Relaxed structures: Fm-3m Ni(110) on R-3m Pt3Te4(0001)

8 cells of Ni(110) on 5 of Pt3Te4(0001), with [001] along [10-10]; the film is strained by +1.8% and −0.2% in the plane and −0.9% along its normal. The learned potential PET-MAD placed the film on the substrate, for up to three pairs of terminations. DFT then relaxed up to 6 Å on each side of the interface, with the rest of the substrate held and the rest of the film rigid, and the same atoms of each slab alone.

The interface (Ni80Pt15Te20), relaxed in r2SCAN+rVV10:
115
Lattice="0 6.923 0 -9.9924 -3.4615 0 0 0 35.84" pbc="T T F"
Te -6.007 -1.158 6.934
Te -8.005 2.303 6.934
Te -4.008 2.303 6.934
Te -0.011 2.303 6.934
Te -2.01 5.765 6.934
Pt -8.005 -2.313 8.338
Pt -6.007 1.148 8.338
Pt -2.01 1.148 8.338
Pt -4.008 4.61 8.338
Pt -0.011 4.61 8.338
Te -8.005 -0.003 9.724
Te -4.008 -0.003 9.724
Te -0.011 -0.003 9.724
Te -6.007 3.458 9.724
Te -2.01 3.458 9.724
Te -5.991 -1.108 12.442
Te -7.983 2.293 12.399
Te -0.017 2.298 12.402
Te -2.007 5.823 12.445
Te -4 2.396 12.464
Pt -7.993 -2.32 13.592
Pt -0.009 4.606 13.596
Pt -5.982 1.184 13.662
Pt -2.02 1.191 13.669
Pt -4 4.698 13.697
Pt -7.997 -0.025 15.04
Pt -0.001 6.901 15.043
Pt -5.992 3.495 15.107
Pt -2.006 3.498 15.118
Pt -4 0.057 15.209
Te -9.977 -1.092 16.317
Te -8.007 2.369 16.305
Te -6.074 -1.092 16.453
Te -4.006 2.396 16.481
Te -1.927 5.836 16.462
Ni -7.771 0.529 17.913
Ni -0.267 0.526 17.915
Ni -5.231 0.638 17.996
Ni -2.807 0.634 17.996
Ni -5.284 4.014 17.97
Ni -2.752 4.017 17.969
Ni -7.746 4.103 18.02
Ni -0.295 4.105 18.02
Ni -4.021 -1.154 19.194
Ni -9.058 -1.138 19.167
Ni -6.495 -1.123 19.179
Ni -8.973 2.322 19.17
Ni -6.549 2.309 19.193
Ni -4.018 2.345 19.211
Ni -1.492 2.308 19.194
Ni -1.544 5.802 19.181
Ni -7.773 0.572 20.374
Ni -5.267 0.603 20.401
Ni -2.773 0.602 20.4
Ni -0.267 0.573 20.375
Ni -7.768 4.077 20.404
Ni -5.278 4.052 20.394
Ni -2.762 4.053 20.396
Ni -0.271 4.077 20.403
Ni -9.023 -1.133 21.618
Ni -6.517 -1.132 21.622
Ni -4.02 -1.136 21.625
Ni -9.01 2.329 21.619
Ni -6.522 2.322 21.626
Ni -4.021 2.333 21.633
Ni -1.517 2.323 21.625
Ni -1.523 5.79 21.624
Ni -7.769 0.597 22.83
Ni -5.271 0.598 22.836
Ni -2.769 0.598 22.836
Ni -0.271 0.598 22.83
Ni -7.769 4.061 22.838
Ni -5.271 4.061 22.835
Ni -2.77 4.06 22.834
Ni -0.272 4.061 22.838
Ni -9.016 -1.132 24.057
Ni -6.518 -1.132 24.057
Ni -4.02 -1.132 24.057
Ni -9.016 2.329 24.057
Ni -6.518 2.33 24.057
Ni -4.02 2.33 24.057
Ni -1.522 2.329 24.057
Ni -1.522 5.791 24.057
Ni -7.767 0.599 25.273
Ni -5.269 0.599 25.273
Ni -2.771 0.599 25.273
Ni -0.273 0.599 25.273
Ni -7.767 4.06 25.273
Ni -5.269 4.06 25.273
Ni -2.771 4.06 25.273
Ni -0.273 4.06 25.273
Ni -9.016 -1.132 26.488
Ni -6.518 -1.132 26.488
Ni -4.02 -1.132 26.488
Ni -9.016 2.329 26.488
Ni -6.518 2.33 26.488
Ni -4.02 2.33 26.488
Ni -1.522 2.329 26.488
Ni -1.522 5.791 26.488
Ni -7.767 0.599 27.704
Ni -5.269 0.599 27.704
Ni -2.771 0.599 27.704
Ni -0.273 0.599 27.704
Ni -7.767 4.06 27.704
Ni -5.269 4.06 27.704
Ni -2.771 4.06 27.704
Ni -0.273 4.06 27.704
Ni -9.016 -1.132 28.919
Ni -6.518 -1.132 28.919
Ni -4.02 -1.132 28.919
Ni -9.016 2.329 28.919
Ni -6.518 2.33 28.919
Ni -4.02 2.33 28.919
Ni -1.522 2.329 28.919
Ni -1.522 5.791 28.919

The strained slab of Fm-3m Ni(110) alone (Ni80), relaxed in r2SCAN+rVV10:
80
Lattice="0 6.923 0 -9.9924 -3.4615 0 0 0 24" pbc="T T F"
Ni -7.768 0.601 6.597
Ni -5.27 0.601 6.597
Ni -2.772 0.601 6.597
Ni -0.274 0.601 6.597
Ni -7.768 4.063 6.597
Ni -5.27 4.063 6.597
Ni -2.772 4.063 6.597
Ni -0.274 4.063 6.597
Ni -9.017 -1.128 7.706
Ni -6.519 -1.128 7.706
Ni -4.021 -1.128 7.706
Ni -9.017 2.334 7.706
Ni -6.519 2.334 7.706
Ni -4.021 2.334 7.706
Ni -1.523 2.334 7.706
Ni -1.523 5.795 7.706
Ni -7.768 0.602 8.94
Ni -5.27 0.602 8.94
Ni -2.772 0.602 8.94
Ni -0.274 0.602 8.94
Ni -7.768 4.063 8.94
Ni -5.27 4.063 8.94
Ni -2.772 4.063 8.94
Ni -0.274 4.063 8.94
Ni -9.017 -1.128 10.172
Ni -6.519 -1.128 10.172
Ni -4.021 -1.128 10.172
Ni -9.017 2.333 10.172
Ni -6.519 2.333 10.172
Ni -4.021 2.333 10.172
Ni -1.523 2.333 10.172
Ni -1.523 5.795 10.172
Ni -7.768 0.604 11.387
Ni -5.27 0.604 11.387
Ni -2.772 0.604 11.387
Ni -0.274 0.604 11.387
Ni -7.768 4.065 11.387
Ni -5.27 4.065 11.387
Ni -2.772 4.065 11.387
Ni -0.274 4.065 11.387
Ni -9.017 -1.127 12.608
Ni -6.519 -1.127 12.608
Ni -4.021 -1.127 12.608
Ni -9.017 2.334 12.608
Ni -6.519 2.334 12.608
Ni -4.021 2.334 12.608
Ni -1.523 2.334 12.608
Ni -1.523 5.796 12.608
Ni -7.768 0.603 13.823
Ni -5.27 0.603 13.823
Ni -2.772 0.603 13.823
Ni -0.274 0.603 13.823
Ni -7.768 4.065 13.823
Ni -5.27 4.065 13.823
Ni -2.772 4.065 13.823
Ni -0.274 4.065 13.823
Ni -9.017 -1.127 15.039
Ni -6.519 -1.127 15.039
Ni -4.021 -1.127 15.039
Ni -9.017 2.334 15.039
Ni -6.519 2.334 15.039
Ni -4.021 2.334 15.039
Ni -1.523 2.334 15.039
Ni -1.523 5.796 15.039
Ni -7.768 0.603 16.254
Ni -5.27 0.603 16.254
Ni -2.772 0.603 16.254
Ni -0.274 0.603 16.254
Ni -7.768 4.065 16.254
Ni -5.27 4.065 16.254
Ni -2.772 4.065 16.254
Ni -0.274 4.065 16.254
Ni -9.017 -1.127 17.47
Ni -6.519 -1.127 17.47
Ni -4.021 -1.127 17.47
Ni -9.017 2.334 17.47
Ni -6.519 2.334 17.47
Ni -4.021 2.334 17.47
Ni -1.523 2.334 17.47
Ni -1.523 5.796 17.47

The interface (Ni80Pt15Te20), relaxed in r2SCAN+rVV10:
115
Lattice="0 6.923 0 -9.9924 -3.4615 0 0 0 35.84" pbc="T T F"
Te -9.991 -1.156 6.991
Te -5.994 -1.156 6.991
Te -7.992 2.305 6.991
Te -3.995 2.305 6.991
Te -1.997 5.767 6.991
Pt -7.992 -2.31 8.195
Pt -9.99 1.151 8.195
Pt -5.993 1.151 8.195
Pt -1.996 1.151 8.195
Pt -3.995 4.613 8.195
Pt -7.99 -0.001 9.667
Pt -3.993 -0.001 9.667
Pt -9.989 3.46 9.667
Pt -5.992 3.46 9.667
Pt -1.995 3.46 9.667
Te -9.988 -1.153 10.897
Te -5.991 -1.153 10.897
Te -7.989 2.308 10.897
Te -3.992 2.308 10.897
Te -1.994 5.77 10.897
Te -9.978 1.089 13.427
Te -2.01 1.087 13.428
Te -7.963 -2.371 13.507
Te -4.022 4.55 13.51
Te -5.992 1.137 13.552
Pt -9.99 3.397 14.799
Pt -1.995 3.396 14.8
Pt -7.983 -0.047 14.861
Pt -4.003 -0.05 14.863
Pt -5.994 3.43 14.965
Te -0.012 2.377 16.253
Te -1.982 5.84 16.256
Te -5.996 -1.112 16.425
Te -8.083 2.346 16.399
Te -3.905 2.346 16.402
Ni -9.748 -2.939 17.845
Ni -2.246 3.983 17.843
Ni -7.266 0.537 17.901
Ni -4.728 0.537 17.899
Ni -7.215 4.078 17.939
Ni -4.781 4.076 17.94
Ni -9.731 0.621 17.986
Ni -2.263 0.622 17.988
Ni -8.522 -1.168 19.134
Ni -3.473 -1.168 19.134
Ni -8.475 2.323 19.125
Ni -5.997 2.291 19.126
Ni -3.521 2.323 19.125
Ni -0.964 2.31 19.116
Ni -1.038 5.77 19.114
Ni -5.997 -1.135 19.153
Ni -9.753 -2.903 20.318
Ni -7.258 0.575 20.336
Ni -4.737 0.575 20.336
Ni -7.241 4.046 20.349
Ni -4.755 4.046 20.349
Ni -2.243 4.02 20.318
Ni -9.744 0.595 20.362
Ni -2.252 0.595 20.363
Ni -8.499 -1.158 21.567
Ni -3.496 -1.157 21.567
Ni -5.998 -1.143 21.574
Ni -8.492 2.313 21.566
Ni -5.998 2.306 21.565
Ni -3.503 2.313 21.566
Ni -0.995 2.311 21.564
Ni -1.008 5.772 21.563
Ni -9.746 -2.882 22.771
Ni -9.745 0.582 22.788
Ni -7.248 0.581 22.777
Ni -4.748 0.581 22.778
Ni -2.251 0.582 22.788
Ni -7.247 4.042 22.782
Ni -4.748 4.042 22.782
Ni -2.25 4.041 22.771
Ni -8.496 -1.15 24.002
Ni -5.998 -1.15 24.002
Ni -3.5 -1.15 24.002
Ni -8.496 2.312 24.002
Ni -5.998 2.312 24.002
Ni -3.5 2.312 24.002
Ni -1.002 2.312 24.002
Ni -1.002 5.773 24.002
Ni -9.745 -2.88 25.218
Ni -9.745 0.581 25.218
Ni -7.247 0.581 25.218
Ni -4.749 0.581 25.218
Ni -2.251 0.581 25.218
Ni -7.247 4.043 25.218
Ni -4.749 4.043 25.218
Ni -2.251 4.042 25.218
Ni -8.496 -1.15 26.433
Ni -5.998 -1.15 26.433
Ni -3.5 -1.15 26.433
Ni -8.496 2.312 26.433
Ni -5.998 2.312 26.433
Ni -3.5 2.312 26.433
Ni -1.002 2.312 26.433
Ni -1.002 5.773 26.433
Ni -9.745 -2.88 27.649
Ni -9.745 0.581 27.649
Ni -7.247 0.581 27.649
Ni -4.749 0.581 27.649
Ni -2.251 0.581 27.649
Ni -7.247 4.043 27.649
Ni -4.749 4.043 27.649
Ni -2.251 4.042 27.649
Ni -8.496 -1.15 28.864
Ni -5.998 -1.15 28.864
Ni -3.5 -1.15 28.864
Ni -8.496 2.312 28.864
Ni -5.998 2.312 28.864
Ni -3.5 2.312 28.864
Ni -1.002 2.312 28.864
Ni -1.002 5.773 28.864
